Relaxed structures from a DFT study of the gas-phase addition WOCl4 + BCl3 → W(BCl2O)Cl5

They can include metastable forms and fragments. Learned potentials proposed many of the starting structures.

A free molecule (1 B, 7 Cl, 1 O and 1 W atoms, singlet), relaxed in ωB97X-D3(BJ):
10
pbc="F F F"
W -0.349 -0.643 0.796
Cl -1.973 -1.013 -0.771
Cl 1.074 -2.075 -0.28
Cl 1.254 -0.234 2.362
Cl -1.731 0.805 1.882
Cl -1.154 -2.398 1.991
O 0.3 0.723 -0.288
B 0.695 1.349 -1.424
Cl 1.244 2.998 -1.334
Cl 0.64 0.488 -2.934

An intermediate (1 B, 7 Cl, 1 O and 1 W atoms, singlet), relaxed in ωB97X-D3(BJ):
10
pbc="F F F"
W 0.018 -0.551 0.934
Cl -1.197 1.074 1.955
Cl 1.397 -0.69 2.678
Cl 1.032 -2.312 -0.082
Cl -1.674 -1.984 1.461
O 0.836 0.63 -0.133
Cl -0.365 2.677 -1.443
B 0.203 0.993 -1.425
Cl -1.386 -0.234 -1.128
Cl 1.137 0.397 -2.816
